Relaxed structures from a DFT study of the aqueous cleavage of the Zr-O bond of Zr(OH)3-OZr(OH)3 (a cluster model of ZrO2) by HF2⁻ with NH4⁺; 3 further explicit waters, its parts already together

They can include metastable forms and fragments. Learned potentials proposed many of the starting structures.

The reactants' complex (2 F, 17 H, 1 N, 10 O and 2 Zr atoms, singlet), relaxed in B3LYP-D4 in a continuum of water:
32
pbc="F F F"
O -1.797 2.901 -0.035
Zr -1.621 1.339 1.233
O -3.473 1.587 2.002
O 0.556 1.562 0.542
O -1.806 -0.388 0.27
Zr -0.756 -1.475 -0.952
O -0.91 0.155 -2.513
O -0.202 -2.888 0.377
O -1.911 -2.563 -2.159
F 0.277 2.296 -1.933
F 2.403 -0.238 0.859
N 0.769 -1.39 2.618
O 2.195 0.805 -2.93
O -0.705 1.024 3.031
O 1.386 -1.114 -1.246
H -1.187 2.94 -0.797
H -3.78 1.429 2.904
H 1.279 0.893 0.7
H -0.472 1.05 -2.306
H 0.445 -3.594 0.237
H -1.862 -3.526 -2.244
H -0.687 -0.061 -3.431
H 0.145 -0.601 2.894
H 0.271 -2.044 1.98
H 1.558 -0.982 2.056
H 1.861 -0.827 -0.386
H 3.079 1.114 -2.681
H 1.566 1.493 -2.59
H -0.021 1.6 3.402
H 0.599 1.837 -0.414
H 1.115 -1.884 3.445
H 1.684 -0.451 -1.934

The products' complex (2 F, 17 H, 1 N, 10 O and 2 Zr atoms, singlet), relaxed in B3LYP-D4 in a continuum of water:
32
pbc="F F F"
O -3.988 0.625 -0.719
Zr -1.998 0.891 -0.975
O -1.959 0.411 -2.957
O -1.453 -1.344 -0.818
O -1.482 0.794 1.036
Zr 1.712 -1.378 1.768
O 1.9 -0.782 -0.235
O -0.269 -1.761 1.541
O 2.946 -2.932 1.518
F 1.697 -1.77 3.745
F 2.392 0.462 2.263
N 0.536 2.476 1.636
O 0.332 1.115 -1.197
O -2.007 2.911 -1.115
O 0.697 -2.198 -2.224
H -4.437 0.654 0.137
H -1.539 -0.348 -3.382
H -0.79 -1.669 -1.479
H 2.773 -0.504 -0.551
H -0.739 -2.385 2.115
H -1.054 -1.588 0.061
H -1.128 -0.033 1.415
H 1.325 1.859 1.9
H -0.308 1.86 1.405
H 0.796 3.025 0.811
H 0.623 1.216 -2.116
H 3.302 -3.146 0.643
H 1.226 -1.713 -1.536
H 0.919 0.4 -0.803
H -1.231 3.475 -1.24
H 0.322 3.112 2.41
H 0.884 -1.737 -3.055

An intermediate (2 F, 17 H, 1 N, 10 O and 2 Zr atoms, singlet), relaxed in B3LYP-D4 in a continuum of water:
32
pbc="F F F"
O -2.795 1.051 0.521
Zr -1.31 1.365 -0.841
O -2.257 1.077 -2.593
O -0.996 -0.898 -0.951
O 0.182 1.159 0.722
Zr 1.873 -0.152 1.286
O 2.259 -0.245 -0.815
O 0.341 -1.628 1.163
O 3.186 -1.578 1.842
F 1.307 0.394 3.162
F 3.263 1.324 1.365
N -1.818 -0.587 2.545
O 0.657 1.383 -2.024
O -1.319 3.369 -0.836
O 0.982 -1.898 -2.537
H -3.706 0.833 0.273
H -2.305 0.281 -3.139
H -0.434 -1.237 -1.691
H 3.179 -0.106 -1.082
H 0.547 -2.57 1.243
H -0.533 -1.256 -0.129
H -0.045 1.729 1.474
H -1.471 -0.026 3.329
H -1.006 -1.083 2.091
H -2.262 0.044 1.828
H 0.59 1.115 -2.953
H 3.093 -2.521 2.027
H 1.553 -1.343 -1.939
H 1.353 0.775 -1.595
H -0.72 4.023 -1.219
H -2.503 -1.264 2.894
H 1.116 -1.53 -3.423

An intermediate (2 F, 17 H, 1 N, 10 O and 2 Zr atoms, singlet), relaxed in B3LYP-D4 in a continuum of water:
32
pbc="F F F"
O -3.088 0.147 3.388
Zr -1.622 0.442 2.043
O 0 0.623 3.262
O -3.373 0.41 0.478
O -0.94 -1.073 0.993
Zr -0.315 -1.276 -0.89
O 0.266 0.963 -0.909
O -0.651 -3.21 -1.326
O -2.11 -0.546 -1.629
F 2.682 1.626 -0.508
F 1.612 -1.659 -0.306
N 2.342 0.132 1.694
O 2.968 0.414 -2.786
O -1.232 2.172 1.021
O 0.683 -0.927 -2.961
H -3.984 -0.174 3.22
H 0.114 1.289 3.955
H -2.988 0.067 -0.391
H -0.278 1.507 -0.283
H -1.387 -3.625 -1.796
H -2.268 -0.106 -2.475
H 1.221 1.246 -0.764
H 3.168 0.019 2.287
H 1.515 0.384 2.283
H 2.524 0.851 0.947
H 0.828 -1.725 -3.494
H 2.945 0.877 -1.899
H 3.731 -0.183 -2.746
H -1.951 2.699 0.644
H -4.115 -0.175 0.696
H 2.143 -0.747 1.187
H 1.563 -0.439 -2.933

An intermediate (2 F, 17 H, 1 N, 10 O and 2 Zr atoms, singlet), relaxed in B3LYP-D4 in a continuum of water:
32
pbc="F F F"
O -3.142 0.327 3.353
Zr -1.661 0.485 2.01
O -0.015 0.633 3.211
O -3.381 0.461 0.407
O -0.985 -1.046 0.98
Zr -0.329 -1.27 -0.891
O 0.266 0.967 -0.916
O -0.669 -3.21 -1.306
O -2.107 -0.546 -1.671
F 2.684 1.622 -0.512
F 1.586 -1.67 -0.284
N 2.333 0.133 1.694
O 3 0.361 -2.757
O -1.23 2.213 1.003
O 0.699 -0.946 -2.951
H -3.753 -0.412 3.487
H 0.073 1.243 3.958
H -2.995 0.097 -0.452
H -0.277 1.524 -0.3
H -1.42 -3.616 -1.76
H -2.261 -0.136 -2.533
H 1.222 1.247 -0.77
H 3.153 0.021 2.296
H 1.499 0.389 2.275
H 2.523 0.848 0.946
H 0.837 -1.747 -3.48
H 2.962 0.844 -1.881
H 3.747 -0.252 -2.681
H -1.941 2.754 0.63
H -4.143 -0.098 0.622
H 2.137 -0.748 1.19
H 1.587 -0.472 -2.915

An intermediate (2 F, 17 H, 1 N, 10 O and 2 Zr atoms, singlet), relaxed in B3LYP-D4 in a continuum of water:
32
pbc="F F F"
O -0.014 -2.52 2.586
Zr 1.097 -2.124 0.923
O 0.949 -3.355 -0.67
O 2.782 -2.922 1.576
O -0.678 -1.107 0.155
Zr -1.877 0.455 1.029
O -1.953 1.099 -1.248
O 0.103 1.569 0.995
O -1.526 -0.259 2.845
F -3.6 -0.49 0.641
F -0.783 -0.73 -2.463
N 1.529 0.526 -2.035
O 0.06 2.995 -1.332
O 1.963 -0.249 0.649
O -2.692 2.242 1.408
H 0.401 -2.918 3.365
H 0.186 -3.297 -1.263
H 3.662 -3.168 1.877
H -0.787 2.514 -1.463
H 0.881 0.938 0.9
H -1.01 -1.101 2.916
H 0.186 2.221 0.258
H 2.289 0.376 -2.704
H 1.281 1.526 -1.999
H 0.668 -0.018 -2.313
H -2.841 1.303 -1.582
H -0.143 3.937 -1.426
H 1.819 0.222 -1.077
H 2.857 -0.097 0.99
H -1.554 0.381 -1.855
H -0.699 -1.114 -0.836
H -2.554 3.164 1.154
